Relaxed structures from a DFT study of these cases:
- RuO4 adsorbed on a full inhibitor layer of acetic acid (bound by AcOH → C2H3O2* + ½ H2; 6.7 per nm²) on bare Cu(111)
- the reaction [C2H2O2]H* + RuO4 → [C2H2O2]ORuO2(OH)* at a full inhibitor layer of acetic acid (bound by AcOH → C2H3O2* + ½ H2; 6.7 per nm²) on bare Cu(111)
- RuO4 adsorbed on a full inhibitor layer of acetic acid (bound by AcOH → C2H3O2* + ½ H2; 6.7 per nm²), less one molecule per cell, on bare Cu(111)
- the reaction RuO4 → RuO3* + O* at a full inhibitor layer of acetic acid (bound by AcOH → C2H3O2* + ½ H2; 6.7 per nm²), less one molecule per cell, on bare Cu(111)

They can include metastable forms and reference structures, such as a clean host or a free molecule. Learned potentials proposed many of the starting structures, and made any amorphous part.

A slab (C20Cu108H30O24Ru), relaxed in r2SCAN+rVV10 with the first 54 atoms held:
183
Lattice="13.0813 0 0 -6.5407 11.3288 0 0 0 27.5" pbc="T T F"
Cu 2.907 0 6
Cu 7.267 0 6
Cu 11.628 0 6
Cu 0.727 1.259 6
Cu 5.087 1.259 6
Cu 9.448 1.259 6
Cu -1.454 2.518 6
Cu 2.907 2.518 6
Cu 7.267 2.518 6
Cu 0.727 3.776 6
Cu 5.087 3.776 6
Cu 9.448 3.776 6
Cu -1.454 5.035 6
Cu 2.907 5.035 6
Cu 7.267 5.035 6
Cu -3.634 6.294 6
Cu 0.727 6.294 6
Cu 5.087 6.294 6
Cu -1.454 7.553 6
Cu 2.907 7.553 6
Cu 7.267 7.553 6
Cu -3.634 8.811 6
Cu 0.727 8.811 6
Cu 5.087 8.811 6
Cu -5.814 10.07 6
Cu -1.453 10.07 6
Cu 2.907 10.07 6
Cu 1.454 0 8.055
Cu 5.814 0 8.055
Cu 10.174 0 8.055
Cu -0.727 1.259 8.055
Cu 3.634 1.259 8.055
Cu 7.994 1.259 8.055
Cu 1.454 2.518 8.055
Cu 5.814 2.518 8.055
Cu 10.174 2.518 8.055
Cu -0.727 3.776 8.055
Cu 3.634 3.776 8.055
Cu 7.994 3.776 8.055
Cu -2.907 5.035 8.055
Cu 1.454 5.035 8.055
Cu 5.814 5.035 8.055
Cu -0.727 6.294 8.055
Cu 3.634 6.294 8.055
Cu 7.994 6.294 8.055
Cu -2.907 7.553 8.055
Cu 1.454 7.553 8.055
Cu 5.814 7.553 8.055
Cu -5.087 8.811 8.055
Cu -0.727 8.811 8.055
Cu 3.634 8.811 8.055
Cu -2.907 10.07 8.055
Cu 1.454 10.07 8.055
Cu 5.814 10.07 8.055
Cu 6.516 1.242 10.071
Cu 10.906 1.244 10.128
Cu 4.345 2.491 10.143
Cu 8.736 2.507 10.08
Cu 2.161 3.738 10.088
Cu 6.543 3.748 10.084
Cu 10.896 3.76 10.141
Cu -0.018 5.004 10.122
Cu 4.359 5.013 10.076
Cu 8.693 5.011 10.092
Cu -2.184 6.275 10.073
Cu 2.161 6.287 10.095
Cu 6.519 6.285 10.122
Cu -0.004 7.538 10.059
Cu 4.348 7.544 10.132
Cu 8.693 7.561 10.083
Cu -2.207 8.805 10.125
Cu 2.194 8.802 10.082
Cu -0.02 10.05 10.056
Cu 4.363 10.065 10.149
Cu -2.203 11.315 10.122
Cu 2.192 11.316 10.091
Cu 2.168 1.248 10.156
Cu 0.003 2.492 10.166
Cu 6.532 8.798 10.15
Cu -4.383 10.052 10.163
Cu 6.541 11.314 10.187
Cu 2.899 5.028 12.029
Cu 9.437 6.273 12.015
Cu 0.725 8.814 12.035
Cu 0.706 11.28 12.032
Cu 9.438 1.257 12.117
Cu 7.279 2.44 12.06
Cu 5.12 3.744 12.1
Cu 7.246 4.989 12.137
Cu 0.711 6.295 12.113
Cu 5.013 6.277 12.143
Cu -1.442 7.537 12.071
Cu -1.432 10.036 12.128
Cu -3.622 11.294 12.148
Cu 11.591 0.005 12.209
Cu 5.111 1.237 12.177
Cu -1.456 2.525 12.164
Cu 2.938 2.548 12.193
Cu 0.727 3.794 12.168
Cu 9.414 3.806 12.152
Cu -1.512 5.029 12.171
Cu 2.846 7.527 12.153
Cu 7.263 7.48 12.162
Cu -3.621 8.753 12.195
Cu 5.059 8.784 12.155
Cu 7.252 10.018 12.234
Cu 2.862 10.06 12.152
Cu 0.756 1.249 12.252
O 8.36 1.725 13.788
O 6.166 4.197 13.818
O -0.324 7.144 13.754
O 1.149 4.315 14.032
O 7.708 6.934 14.042
O 2.314 9.882 14.033
O -0.893 10.16 13.996
O 11.359 0.242 14.143
O 5.515 1.072 14.097
O 11.571 2.471 14.097
O 3.125 3.252 14.074
O 9.029 3.832 14.121
O -1.615 5.365 14.143
O 4.847 5.977 14.096
O 2.497 7.644 14.08
O -3.438 8.07 14.062
O 5.119 8.77 14.082
O -3.614 11.326 14.071
O 1.073 1.247 14.207
O 7.122 9.762 14.182
C 8.585 2.746 14.547
C -0.902 6.304 14.546
C 2.187 3.9 14.628
C 5.554 5.058 14.559
C 8.755 7.364 14.618
C 2.394 8.77 14.637
C -0.908 11.263 14.629
C 2.05 0.634 14.719
C 11.48 1.369 14.7
C 6.103 9.241 14.711
H 7.154 2.49 16.045
C 8.243 2.562 15.986
C 5.716 4.921 16.032
H 9.393 5.944 16.021
C -0.665 6.515 16.005
C 8.968 6.952 16.044
C 2.317 4.249 16.081
H 2.619 5.3 16.131
C 2.316 8.805 16.136
C -0.721 11.181 16.112
C 2.25 0.683 16.205
C 11.515 1.391 16.202
H 0.41 6.458 16.182
C 6.041 9.152 16.209
H 8.636 1.614 16.349
H 5.352 3.941 16.348
H 6.775 4.966 16.281
H -0.988 7.523 16.27
H 0.349 11.087 16.313
H 3.177 1.224 16.406
H 1.265 8.743 16.427
H 12.466 0.961 16.519
H -3.419 7.623 16.545
H 5.795 8.129 16.494
H 2.714 9.745 16.514
H -1.218 10.294 16.501
H 5.453 0.748 16.608
H 10.723 0.763 16.608
H 11.431 2.407 16.58
H 8.592 3.386 16.603
H 3.065 3.64 16.582
H 1.349 4.152 16.57
H 5.173 5.701 16.559
H -1.186 5.773 16.603
H 8.023 6.907 16.58
H 2.849 7.958 16.565
H 5.232 9.793 16.56
H -4.163 10.998 16.586
H 1.43 1.183 16.714
H 6.977 9.461 16.668
O 4.813 2.448 18.033
O 7.175 1.216 18.791
O 6.989 3.99 18.794
Ru 6.151 2.54 19.1
O 5.614 2.504 20.706

A slab (C20Cu108H30O24Ru), relaxed in r2SCAN+rVV10 with the first 54 atoms held:
183
Lattice="13.0813 0 0 -6.5407 11.3288 0 0 0 27.5" pbc="T T F"
Cu 2.907 0 6
Cu 7.267 0 6
Cu 11.628 0 6
Cu 0.727 1.259 6
Cu 5.087 1.259 6
Cu 9.448 1.259 6
Cu -1.454 2.518 6
Cu 2.907 2.518 6
Cu 7.267 2.518 6
Cu 0.727 3.776 6
Cu 5.087 3.776 6
Cu 9.448 3.776 6
Cu -1.454 5.035 6
Cu 2.907 5.035 6
Cu 7.267 5.035 6
Cu -3.634 6.294 6
Cu 0.727 6.294 6
Cu 5.087 6.294 6
Cu -1.454 7.553 6
Cu 2.907 7.553 6
Cu 7.267 7.553 6
Cu -3.634 8.811 6
Cu 0.727 8.811 6
Cu 5.087 8.811 6
Cu -5.814 10.07 6
Cu -1.453 10.07 6
Cu 2.907 10.07 6
Cu 1.454 0 8.055
Cu 5.814 0 8.055
Cu 10.174 0 8.055
Cu -0.727 1.259 8.055
Cu 3.634 1.259 8.055
Cu 7.994 1.259 8.055
Cu 1.454 2.518 8.055
Cu 5.814 2.518 8.055
Cu 10.174 2.518 8.055
Cu -0.727 3.776 8.055
Cu 3.634 3.776 8.055
Cu 7.994 3.776 8.055
Cu -2.907 5.035 8.055
Cu 1.454 5.035 8.055
Cu 5.814 5.035 8.055
Cu -0.727 6.294 8.055
Cu 3.634 6.294 8.055
Cu 7.994 6.294 8.055
Cu -2.907 7.553 8.055
Cu 1.454 7.553 8.055
Cu 5.814 7.553 8.055
Cu -5.087 8.811 8.055
Cu -0.727 8.811 8.055
Cu 3.634 8.811 8.055
Cu -2.907 10.07 8.055
Cu 1.454 10.07 8.055
Cu 5.814 10.07 8.055
Cu 6.518 1.249 10.067
Cu 10.903 1.243 10.127
Cu 4.35 2.483 10.138
Cu 8.738 2.518 10.079
Cu 2.172 3.729 10.089
Cu 6.543 3.752 10.081
Cu 10.899 3.761 10.144
Cu -0.011 5.006 10.11
Cu 4.339 5.004 10.093
Cu 8.703 5.029 10.115
Cu -2.18 6.273 10.085
Cu 2.165 6.276 10.092
Cu 6.511 6.276 10.117
Cu 4.347 7.539 10.124
Cu 8.685 7.547 10.088
Cu 0.006 7.556 10.068
Cu -2.208 8.798 10.118
Cu 2.189 8.796 10.081
Cu 6.531 8.79 10.146
Cu -0.023 10.052 10.07
Cu 4.365 10.062 10.135
Cu -2.206 11.309 10.123
Cu 2.189 11.323 10.082
Cu 2.167 1.242 10.152
Cu -0.002 2.485 10.155
Cu -4.388 10.049 10.155
Cu 6.537 11.308 10.183
Cu 0.706 11.315 12.024
Cu 9.435 1.271 12.12
Cu 7.287 2.455 12.058
Cu 5.122 3.725 12.099
Cu 0.731 3.753 12.135
Cu 2.865 5.008 12.074
Cu 7.243 4.988 12.139
Cu -3.615 6.296 12.064
Cu 0.698 6.319 12.086
Cu 4.995 6.253 12.133
Cu 2.851 7.513 12.133
Cu -1.417 7.551 12.068
Cu 5.042 8.776 12.148
Cu 0.745 8.857 12.087
Cu -1.449 10.025 12.139
Cu 2.887 10.075 12.114
Cu 0.748 1.238 12.241
Cu 5.121 1.214 12.168
Cu -1.451 2.515 12.168
Cu 2.968 2.499 12.192
Cu 9.428 3.823 12.153
Cu -1.467 5.013 12.172
Cu 7.219 7.458 12.163
Cu -3.652 8.758 12.163
Cu 7.236 10.001 12.233
Cu -3.636 11.274 12.153
Cu 5.042 11.326 12.206
O 8.391 1.761 13.812
O 6.151 4.18 13.837
O 1.628 4.555 13.809
O -0.306 7.159 13.757
O 1.911 9.706 13.849
O -3.467 7.542 13.853
O 11.268 0.217 14.144
O 5.564 0.99 14.066
O 11.547 2.44 14.103
O 9.034 3.881 14.12
O 4.758 5.908 14.071
O 7.483 6.936 14.124
O 2.525 7.569 14.093
O 5.068 8.776 14.079
O -1.108 10.076 14.059
O -3.676 11.309 14.079
O 1.012 1.233 14.203
O 3.2 3.01 14.166
O -1.413 5.261 14.156
O 7.091 9.731 14.183
C 8.591 2.795 14.555
C 2.388 3.864 14.586
C 5.493 5.021 14.557
C -0.814 6.279 14.551
C 8.629 7.157 14.58
C 2.245 8.69 14.564
C -0.985 11.192 14.642
C 1.981 0.61 14.721
C 11.414 1.342 14.704
C 6.063 9.222 14.709
H 7.127 2.543 16.021
C 8.215 2.638 15.99
C 2.259 4.147 16.049
C 5.618 4.904 16.036
C -0.632 6.54 16.012
C 8.915 6.921 16.029
C 2.26 8.898 16.046
H 9.485 5.99 16.094
C -0.774 11.178 16.127
C 2.158 0.634 16.21
C 11.435 1.366 16.206
H 2.458 5.209 16.206
H 0.438 6.562 16.223
H -1.029 7.529 16.243
C 6.005 9.12 16.207
H 1.224 3.959 16.343
H 6.668 4.968 16.314
H 2.748 9.847 16.268
H 0.303 11.196 16.311
H 3.096 1.147 16.427
H 8.618 1.709 16.39
H 5.26 3.922 16.356
H -3.545 7.726 16.421
H 1.23 8.97 16.401
H 12.401 0.974 16.529
H 5.05 5.683 16.537
H 2.768 8.078 16.548
H 5.702 8.109 16.483
H 5.34 0.736 16.593
H 10.664 0.712 16.613
H 11.315 2.379 16.582
H 2.937 3.545 16.648
H 8.529 3.483 16.597
H -1.117 5.777 16.615
H 8 6.823 16.606
H 5.238 9.805 16.572
H -1.187 10.274 16.569
H -4.288 10.941 16.58
H 1.347 1.149 16.717
H 6.959 9.371 16.663
O 4.764 2.463 18.102
O 6.956 4.047 18.741
O 7.17 1.274 18.809
Ru 6.141 2.597 19.114
O 5.671 2.614 20.742

A slab (C20Cu108H30O24Ru), relaxed in r2SCAN+rVV10 with the first 54 atoms held:
183
Lattice="13.0813 0 0 -6.5407 11.3288 0 0 0 27.5" pbc="T T F"
Cu 2.907 0 6
Cu 7.267 0 6
Cu 11.628 0 6
Cu 0.727 1.259 6
Cu 5.087 1.259 6
Cu 9.448 1.259 6
Cu -1.454 2.518 6
Cu 2.907 2.518 6
Cu 7.267 2.518 6
Cu 0.727 3.776 6
Cu 5.087 3.776 6
Cu 9.448 3.776 6
Cu -1.454 5.035 6
Cu 2.907 5.035 6
Cu 7.267 5.035 6
Cu -3.634 6.294 6
Cu 0.727 6.294 6
Cu 5.087 6.294 6
Cu -1.454 7.553 6
Cu 2.907 7.553 6
Cu 7.267 7.553 6
Cu -3.634 8.811 6
Cu 0.727 8.811 6
Cu 5.087 8.811 6
Cu -5.814 10.07 6
Cu -1.453 10.07 6
Cu 2.907 10.07 6
Cu 1.454 0 8.055
Cu 5.814 0 8.055
Cu 10.174 0 8.055
Cu -0.727 1.259 8.055
Cu 3.634 1.259 8.055
Cu 7.994 1.259 8.055
Cu 1.454 2.518 8.055
Cu 5.814 2.518 8.055
Cu 10.174 2.518 8.055
Cu -0.727 3.776 8.055
Cu 3.634 3.776 8.055
Cu 7.994 3.776 8.055
Cu -2.907 5.035 8.055
Cu 1.454 5.035 8.055
Cu 5.814 5.035 8.055
Cu -0.727 6.294 8.055
Cu 3.634 6.294 8.055
Cu 7.994 6.294 8.055
Cu -2.907 7.553 8.055
Cu 1.454 7.553 8.055
Cu 5.814 7.553 8.055
Cu -5.087 8.811 8.055
Cu -0.727 8.811 8.055
Cu 3.634 8.811 8.055
Cu -2.907 10.07 8.055
Cu 1.454 10.07 8.055
Cu 5.814 10.07 8.055
Cu 2.156 8.805 10.049
Cu 10.888 1.241 10.113
Cu 2.163 1.252 10.126
Cu 6.53 1.252 10.106
Cu 0.009 2.496 10.146
Cu 4.343 2.502 10.129
Cu 8.72 2.505 10.126
Cu 6.529 3.747 10.111
Cu 2.173 3.768 10.125
Cu 10.894 3.76 10.124
Cu -0.002 5.021 10.148
Cu 4.352 5.005 10.098
Cu 8.719 5.018 10.119
Cu -2.19 6.276 10.122
Cu 2.157 6.284 10.099
Cu 6.533 6.281 10.059
Cu -4.353 7.539 10.09
Cu 4.335 7.53 10.091
Cu -2.183 8.792 10.123
Cu 6.522 8.81 10.095
Cu -4.388 10.041 10.127
Cu -0.001 10.048 10.092
Cu 4.365 10.072 10.1
Cu -2.192 11.305 10.098
Cu 2.165 11.323 10.069
Cu 0.003 7.547 10.157
Cu 6.535 11.318 10.179
Cu 7.264 7.554 12.044
Cu 2.886 10.067 12.04
Cu 5.08 1.234 12.106
Cu 11.596 2.479 12.101
Cu -1.471 5.015 12.138
Cu 7.245 5.046 12.087
Cu 2.916 5.074 12.115
Cu 5.086 6.313 12.081
Cu -1.444 7.513 12.14
Cu 2.837 7.603 12.071
Cu 5.038 8.772 12.102
Cu -1.407 10.01 12.096
Cu -3.652 11.296 12.074
Cu 0.687 11.301 12.085
Cu 0.718 1.203 12.25
Cu 9.412 1.208 12.158
Cu 2.903 2.518 12.158
Cu 7.252 2.527 12.165
Cu 0.727 3.754 12.181
Cu 5.068 3.753 12.162
Cu 9.42 3.759 12.173
Cu 0.737 6.291 12.194
Cu 9.404 6.279 12.152
Cu -3.63 8.784 12.158
Cu 7.202 9.989 12.228
Cu 5.039 11.3 12.2
O 2.109 8.869 13.378
O 8.435 0.105 13.594
O 6.268 5.936 13.73
Cu 0.252 8.423 13.806
O 3.301 5.815 13.937
O 5.235 1.126 14.018
O 11.631 2.362 13.993
O 4.881 8.58 14.048
O -1.086 10.235 13.99
O -3.69 11.201 13.967
O 7.446 2.534 14.1
O 2.928 2.721 14.091
O 9.322 3.74 14.121
O 0.949 3.763 14.109
O 5.247 3.992 14.121
O -1.409 5.107 14.067
O 8.979 6.434 14.065
O -1.343 7.332 14.149
O -3.678 8.627 14.096
O 11.297 0.163 14.16
O 0.883 0.879 14.218
O 1.186 6.423 14.204
O 6.916 9.491 14.151
C 5.807 5.018 14.519
C 5.368 0.03 14.596
C 2.36 6.289 14.639
C 1.89 0.273 14.667
C 11.505 1.309 14.664
C 8.418 3.074 14.686
C 1.962 3.277 14.673
C -1.272 6.164 14.696
C -3.937 7.539 14.656
C 5.858 9.066 14.687
Ru 2.086 10.129 14.929
O 0.835 9.09 15.611
H 3.293 7.63 15.946
C 6.022 5.25 15.979
C 2.697 6.718 16.034
C 2.036 0.006 16.137
C 5.474 0.045 16.09
C 11.634 1.472 16.15
C 8.506 2.858 16.174
C 2.002 3.352 16.176
H 7.094 5.329 16.163
C -1.053 6.085 16.175
C -4.065 7.545 16.156
C 5.725 9.151 16.18
O 3.001 10.695 16.242
H 8.874 1.843 16.339
H -0.245 5.376 16.35
H 5.575 6.203 16.254
H -4.162 10.308 16.254
H 6.533 0.111 16.352
H -0.482 1.057 16.435
H 11.612 2.53 16.4
H 8.064 8.005 16.418
H 4.895 9.825 16.398
H 2.808 0.662 16.537
H 4.971 0.928 16.478
H 3.005 3.152 16.548
H 1.657 4.327 16.514
H 3.309 5.96 16.518
H -1.457 10.455 16.52
H 1.307 2.611 16.574
H 7.515 2.915 16.62
H 9.191 3.565 16.637
H 5.593 4.442 16.568
H -1.949 5.677 16.644
H 9.042 6.534 16.555
H 1.806 6.943 16.612
H -0.811 7.059 16.595
H -3.266 8.145 16.591
H 5.469 8.179 16.599
H 6.634 9.526 16.64
H 1.115 0.163 16.689
H 10.867 0.914 16.678

A slab (C20Cu108H30O24Ru, net moment 1.2 μB), relaxed in r2SCAN+rVV10 with the first 54 atoms held:
183
Lattice="13.0813 0 0 -6.5407 11.3288 0 0 0 27.5" pbc="T T F"
Cu 2.907 0 6
Cu 7.267 0 6
Cu 11.628 0 6
Cu 0.727 1.259 6
Cu 5.087 1.259 6
Cu 9.448 1.259 6
Cu -1.454 2.518 6
Cu 2.907 2.518 6
Cu 7.267 2.518 6
Cu 0.727 3.776 6
Cu 5.087 3.776 6
Cu 9.448 3.776 6
Cu -1.454 5.035 6
Cu 2.907 5.035 6
Cu 7.267 5.035 6
Cu -3.634 6.294 6
Cu 0.727 6.294 6
Cu 5.087 6.294 6
Cu -1.454 7.553 6
Cu 2.907 7.553 6
Cu 7.267 7.553 6
Cu -3.634 8.811 6
Cu 0.727 8.811 6
Cu 5.087 8.811 6
Cu -5.814 10.07 6
Cu -1.453 10.07 6
Cu 2.907 10.07 6
Cu 1.454 0 8.055
Cu 5.814 0 8.055
Cu 10.174 0 8.055
Cu -0.727 1.259 8.055
Cu 3.634 1.259 8.055
Cu 7.994 1.259 8.055
Cu 1.454 2.518 8.055
Cu 5.814 2.518 8.055
Cu 10.174 2.518 8.055
Cu -0.727 3.776 8.055
Cu 3.634 3.776 8.055
Cu 7.994 3.776 8.055
Cu -2.907 5.035 8.055
Cu 1.454 5.035 8.055
Cu 5.814 5.035 8.055
Cu -0.727 6.294 8.055
Cu 3.634 6.294 8.055
Cu 7.994 6.294 8.055
Cu -2.907 7.553 8.055
Cu 1.454 7.553 8.055
Cu 5.814 7.553 8.055
Cu -5.087 8.811 8.055
Cu -0.727 8.811 8.055
Cu 3.634 8.811 8.055
Cu -2.907 10.07 8.055
Cu 1.454 10.07 8.055
Cu 5.814 10.07 8.055
Cu 10.888 1.241 10.113
Cu 2.164 1.253 10.127
Cu 6.533 1.251 10.103
Cu 0.008 2.496 10.145
Cu 4.343 2.504 10.126
Cu 8.721 2.506 10.126
Cu 6.531 3.746 10.111
Cu 2.173 3.768 10.126
Cu 10.895 3.761 10.125
Cu -0.001 5.02 10.149
Cu 4.353 5.005 10.099
Cu 8.719 5.019 10.117
Cu -2.19 6.275 10.12
Cu 2.159 6.283 10.099
Cu 6.532 6.282 10.06
Cu -4.354 7.541 10.089
Cu 4.336 7.531 10.093
Cu -2.182 8.792 10.122
Cu 2.158 8.808 10.053
Cu 6.52 8.81 10.095
Cu -4.387 10.042 10.126
Cu -0.002 10.047 10.089
Cu 4.36 10.071 10.107
Cu -2.192 11.303 10.097
Cu 2.167 11.323 10.069
Cu 0.006 7.545 10.157
Cu 6.535 11.318 10.176
Cu 7.264 7.555 12.046
Cu 5.081 1.234 12.095
Cu 11.596 2.481 12.102
Cu -1.47 5.015 12.14
Cu 7.247 5.046 12.085
Cu 2.921 5.072 12.117
Cu 5.087 6.314 12.083
Cu 9.405 6.282 12.15
Cu -1.443 7.511 12.134
Cu 2.839 7.604 12.069
Cu 5.035 8.775 12.109
Cu -1.405 10.007 12.098
Cu 2.875 10.075 12.058
Cu -3.65 11.297 12.073
Cu 0.682 11.297 12.082
Cu 0.719 1.203 12.248
Cu 9.416 1.217 12.157
Cu 2.907 2.519 12.159
Cu 7.255 2.521 12.167
Cu 0.728 3.752 12.18
Cu 5.074 3.751 12.163
Cu 9.417 3.763 12.172
Cu 0.742 6.286 12.197
Cu -3.627 8.787 12.156
Cu 7.203 9.99 12.222
Cu 5.043 11.301 12.199
O 2.131 8.843 13.399
O 8.477 0.051 13.546
O 6.273 5.941 13.728
Cu 0.282 8.393 13.763
O 3.316 5.801 13.942
O 5.231 1.135 14.003
O 11.607 2.364 13.995
O -1.076 10.245 13.988
O -3.686 11.207 13.966
O 7.471 2.486 14.101
O 2.932 2.731 14.092
O 0.938 3.743 14.108
O 9.299 3.763 14.12
O 5.277 3.984 14.122
O -1.412 5.116 14.069
O 8.981 6.447 14.061
O -1.323 7.341 14.143
O -3.654 8.636 14.096
O 4.891 8.593 14.059
O 6.936 9.482 14.142
O 11.315 0.159 14.16
O 0.884 0.879 14.216
O 1.197 6.391 14.215
C 5.825 5.018 14.518
C 5.372 0.042 14.586
C 2.374 6.273 14.644
C 1.893 0.276 14.666
C 11.503 1.308 14.664
C 8.422 3.062 14.686
C 1.958 3.274 14.672
C -1.257 6.172 14.694
C -3.918 7.549 14.654
C 5.882 9.062 14.688
Ru 2.105 10.111 14.971
O 0.81 9.098 15.595
H 3.312 7.63 15.931
C 6.043 5.251 15.978
C 2.714 6.721 16.033
C 2.039 0.01 16.137
C 5.481 0.072 16.08
C 11.635 1.471 16.15
C 8.517 2.851 16.174
C 1.999 3.359 16.176
H 7.116 5.33 16.16
C -1.026 6.097 16.171
C -4.03 7.548 16.155
C 5.776 9.136 16.184
H 6.537 0.187 16.338
H 8.892 1.839 16.343
H -0.253 5.351 16.346
H 5.597 6.205 16.253
H -4.131 10.323 16.255
O 3.083 10.613 16.255
H -0.473 1.072 16.43
H 11.596 2.528 16.402
H 8.107 8.017 16.43
H 4.976 9.839 16.419
H 2.79 0.688 16.54
H 4.945 0.939 16.461
H 3.001 3.155 16.549
H 1.663 4.34 16.506
H 3.325 5.968 16.529
H 9.067 6.535 16.548
H -1.412 10.472 16.521
H 1.298 2.628 16.581
H 7.526 2.903 16.622
H 9.197 3.564 16.634
H 5.614 4.444 16.568
H 1.824 6.953 16.61
H -0.735 7.064 16.577
H -3.22 8.136 16.585
H 5.484 8.172 16.599
H 6.704 9.471 16.634
H 1.111 0.144 16.683
H 10.88 0.9 16.682
H -1.936 5.741 16.655

A slab (C20Cu108H30O20), relaxed in r2SCAN+rVV10 with the first 54 atoms held:
178
Lattice="13.0813 0 0 -6.5407 11.3288 0 0 0 25" pbc="T T F"
Cu 2.907 0 6
Cu 7.267 0 6
Cu 11.628 0 6
Cu 0.727 1.259 6
Cu 5.087 1.259 6
Cu 9.448 1.259 6
Cu -1.454 2.518 6
Cu 2.907 2.518 6
Cu 7.267 2.518 6
Cu 0.727 3.776 6
Cu 5.087 3.776 6
Cu 9.448 3.776 6
Cu -1.454 5.035 6
Cu 2.907 5.035 6
Cu 7.267 5.035 6
Cu -3.634 6.294 6
Cu 0.727 6.294 6
Cu 5.087 6.294 6
Cu -1.454 7.553 6
Cu 2.907 7.553 6
Cu 7.267 7.553 6
Cu -3.634 8.811 6
Cu 0.727 8.811 6
Cu 5.087 8.811 6
Cu -5.814 10.07 6
Cu -1.453 10.07 6
Cu 2.907 10.07 6
Cu 1.454 0 8.056
Cu 5.814 0 8.056
Cu 10.174 0 8.056
Cu -0.727 1.259 8.056
Cu 3.634 1.259 8.056
Cu 7.994 1.259 8.056
Cu 1.454 2.518 8.056
Cu 5.814 2.518 8.056
Cu 10.174 2.518 8.056
Cu -0.727 3.776 8.056
Cu 3.634 3.776 8.056
Cu 7.994 3.776 8.056
Cu -2.907 5.035 8.056
Cu 1.454 5.035 8.056
Cu 5.814 5.035 8.056
Cu -0.727 6.294 8.056
Cu 3.634 6.294 8.056
Cu 7.994 6.294 8.056
Cu -2.907 7.553 8.056
Cu 1.454 7.553 8.056
Cu 5.814 7.553 8.056
Cu -5.087 8.811 8.056
Cu -0.727 8.811 8.056
Cu 3.634 8.811 8.056
Cu -2.907 10.07 8.056
Cu 1.454 10.07 8.056
Cu 5.814 10.07 8.056
Cu -0.007 7.543 10.049
Cu 6.518 1.245 10.067
Cu 10.903 1.24 10.133
Cu 4.35 2.488 10.137
Cu 8.737 2.507 10.08
Cu 2.172 3.733 10.086
Cu 6.54 3.75 10.08
Cu 10.898 3.759 10.146
Cu -0.016 5.004 10.11
Cu 4.343 5.013 10.098
Cu 8.692 5.009 10.088
Cu -2.18 6.271 10.073
Cu 2.163 6.286 10.092
Cu 6.514 6.281 10.123
Cu 4.347 7.541 10.136
Cu 8.689 7.558 10.084
Cu -2.212 8.807 10.128
Cu 2.194 8.803 10.081
Cu -0.027 10.051 10.054
Cu -2.203 11.314 10.127
Cu 2.197 11.314 10.089
Cu 2.169 1.243 10.155
Cu 0 2.483 10.153
Cu 6.53 8.793 10.152
Cu -4.385 10.049 10.165
Cu 4.363 10.062 10.154
Cu 6.538 11.308 10.186
Cu 9.447 6.264 12.005
Cu 0.72 8.823 12.027
Cu 0.713 11.287 12.015
Cu 9.43 1.263 12.126
Cu 7.285 2.444 12.059
Cu 5.122 3.741 12.099
Cu 0.725 3.762 12.125
Cu 9.422 3.808 12.148
Cu 2.865 5.027 12.062
Cu 7.244 4.983 12.133
Cu 0.687 6.318 12.076
Cu -1.454 7.539 12.064
Cu 2.841 7.536 12.146
Cu -1.43 10.036 12.146
Cu 11.59 0.001 12.214
Cu 0.763 1.245 12.244
Cu 5.126 1.231 12.174
Cu -1.449 2.519 12.169
Cu 2.969 2.522 12.193
Cu -1.489 5.022 12.188
Cu 5.004 6.266 12.155
Cu 7.26 7.466 12.165
Cu -3.628 8.743 12.201
Cu 5.059 8.779 12.162
Cu 7.25 10.012 12.232
Cu 2.858 10.065 12.161
Cu -3.619 11.282 12.155
O -0.321 7.195 13.745
O 1.577 4.569 13.816
O 8.427 1.731 13.859
O 6.174 4.176 13.859
O -0.923 10.165 14.043
O 5.535 1.083 14.106
O 11.587 2.461 14.113
O 9.063 3.861 14.125
O 4.821 5.936 14.118
O 7.655 6.925 14.073
O 2.508 7.643 14.082
O -3.451 7.993 14.064
O 5.135 8.742 14.098
O 2.353 9.885 14.064
O -3.624 11.324 14.087
O 11.38 0.229 14.162
O 1.06 1.245 14.215
O 3.187 3.064 14.188
O -1.468 5.33 14.187
O 7.133 9.75 14.19
C 8.644 2.772 14.574
C 2.346 3.897 14.59
C 5.516 5.007 14.579
C -0.834 6.338 14.555
C 8.736 7.296 14.62
C 2.437 8.765 14.647
C -0.887 11.278 14.643
C 2.033 0.625 14.724
C 11.496 1.357 14.711
C 6.13 9.199 14.717
H 9.495 5.842 15.921
C 8.327 2.633 16.032
C -0.613 6.617 16.009
C 8.997 6.811 16.018
H 7.242 2.56 16.115
C 2.194 4.183 16.054
C 5.583 4.823 16.066
C -0.622 11.227 16.123
C 2.198 0.631 16.22
C 11.535 1.385 16.216
H 2.406 5.242 16.217
H 0.463 6.618 16.19
H -0.982 7.621 16.228
C 2.416 8.788 16.152
C 6.109 9.07 16.216
H 5.258 3.811 16.312
H 1.154 4.004 16.332
H 0.454 11.092 16.258
H 8.746 1.705 16.414
H 6.62 4.931 16.387
H 3.217 0.94 16.454
H -0.551 1.063 16.523
H 5.574 8.166 16.504
H 1.38 8.881 16.486
H 2.969 9.655 16.512
H 10.814 0.679 16.63
H 5.618 0.824 16.61
H 11.352 2.39 16.591
H 8.691 3.485 16.602
H 4.958 5.555 16.573
H -1.102 5.877 16.637
H 8.063 6.672 16.559
H -3.428 7.497 16.55
H 2.84 7.871 16.555
H 7.121 9.064 16.619
H 5.577 9.932 16.625
H -1.135 10.375 16.567
H -4.475 10.94 16.587
H 1.49 1.296 16.708
H 2.859 3.568 16.654
